Relaxed crystal structures

YNi4Ga6 (P-6m2), relaxed in r2SCAN:
{"group": "P-6m2", "cell": {"a": 6.867, "c": 3.897}, "sites": [["Y", "1a", 0, 0, 0], ["Ni", "1c", "1/3", "2/3", 0], ["Ni", "3k", 0.7904, 0.2096, 0.5], ["Ga", "3j", 0.5344, 0.4656, 0], ["Ga", "3k", 0.1975, 0.8025, 0.5]]}

Y3Ni2Ga7 (Cmmm), relaxed in r2SCAN:
{"group": "Cmmm", "cell": {"a": 4.14, "b": 25.506, "c": 4.148}, "sites": [["Y", "2a", 0, 0, 0], ["Y", "4j", 0, 0.3181, 0.5], ["Ni", "4i", 0, 0.1303, 0], ["Ga", "2c", 0.5, 0, 0.5], ["Ga", "4i", 0, 0.2223, 0], ["Ga", "4i", 0, 0.4139, 0], ["Ga", "4j", 0, 0.0863, 0.5]]}

Y3Ni3Ga8 (Cm), relaxed in r2SCAN:
{"group": "Cm", "cell": {"a": 15.442, "b": 4.109, "c": 9.492, "beta": 127}, "sites": [["Y", "2a", 0, 0, 0], ["Y", "2a", 0.2981, 0, 0.2878], ["Y", "2a", 0.6245, 0, 0.6209], ["Ni", "2a", 0.6452, 0, 0.0092], ["Ni", "2a", 0.6514, 0, 0.2783], ["Ni", "2a", 0.968, 0, 0.3182], ["Ga", "2a", 0.1518, 0, 0.4117], ["Ga", "2a", 0.1513, 0, 0.8841], ["Ga", "2a", 0.3084, 0, 0.8062], ["Ga", "2a", 0.4646, 0, 0.732], ["Ga", "2a", 0.468, 0, 0.1987], ["Ga", "2a", 0.8061, 0, 0.5803], ["Ga", "2a", 0.8066, 0, 0.0298], ["Ga", "2a", 0.9651, 0, 0.5592]]}

Y3Ni3Ga8 (Immm), relaxed in r2SCAN:
{"group": "Immm", "cell": {"a": 4.123, "b": 9.642, "c": 11.921}, "sites": [["Y", "2a", 0, 0, 0], ["Y", "4i", 0, 0, 0.3213], ["Ni", "2d", 0.5, 0, 0.5], ["Ni", "4h", 0, 0.2101, 0.5], ["Ga", "8l", 0, 0.366, 0.3379], ["Ga", "8l", 0, 0.2879, 0.1193]]}

Y3Ni3Ga8 (Immm), relaxed in PBEsol:
{"group": "Immm", "cell": {"a": 4.102, "b": 9.547, "c": 11.844}, "sites": [["Y", "2a", 0, 0, 0], ["Y", "4i", 0, 0, 0.3197], ["Ni", "2d", 0.5, 0, 0.5], ["Ni", "4h", 0, 0.2072, 0.5], ["Ga", "8l", 0, 0.3659, 0.3384], ["Ga", "8l", 0, 0.2882, 0.12]]}

Y3Ni3Ga8 (Cm), relaxed in PBEsol:
{"group": "Cm", "cell": {"a": 15.33, "b": 4.087, "c": 9.43, "beta": 127.13}, "sites": [["Y", "2a", 0, 0, 0], ["Y", "2a", 0.298, 0, 0.2868], ["Y", "2a", 0.6231, 0, 0.6192], ["Ni", "2a", 0.6443, 0, 0.01], ["Ni", "2a", 0.6515, 0, 0.2773], ["Ni", "2a", 0.9681, 0, 0.3173], ["Ga", "2a", 0.1531, 0, 0.4138], ["Ga", "2a", 0.1507, 0, 0.883], ["Ga", "2a", 0.3077, 0, 0.807], ["Ga", "2a", 0.4632, 0, 0.7308], ["Ga", "2a", 0.4668, 0, 0.1958], ["Ga", "2a", 0.8062, 0, 0.5828], ["Ga", "2a", 0.8055, 0, 0.0268], ["Ga", "2a", 0.9642, 0, 0.5574]]}

AcNiGa3 (I4mm), relaxed in r2SCAN:
{"group": "I4mm", "cell": {"a": 4.366, "c": 10.398}, "sites": [["Ac", "2a", 0, 0, 0], ["Ni", "2a", 0, 0, 0.3621], ["Ga", "2a", 0, 0, 0.5968], ["Ga", "4b", 0, 0.5, 0.255]]}

YNi5Ga7 (Imm2), relaxed in r2SCAN:
{"group": "Imm2", "cell": {"a": 5.018, "b": 8.572, "c": 8.352}, "sites": [["Y", "2a", 0, 0, 0], ["Ni", "2b", 0, 0.5, 0.2724], ["Ni", "8e", 0.2471, 0.2596, 0.753], ["Ga", "2a", 0, 0, 0.355], ["Ga", "2a", 0, 0, 0.6617], ["Ga", "2b", 0, 0.5, 0.7373], ["Ga", "4d", 0, 0.2974, 0.4923], ["Ga", "4d", 0, 0.3439, 0.0209]]}

ZrNiGa (P-62c), relaxed in r2SCAN:
{"group": "P-62c", "cell": {"a": 6.852, "c": 6.88}, "sites": [["Zr", "6h", 0.4068, 0.0067, 0.25], ["Ni", "2b", 0, 0, 0.25], ["Ni", "4f", "1/3", "2/3", 0.0146], ["Ga", "6g", 0.7415, 0, 0]]}
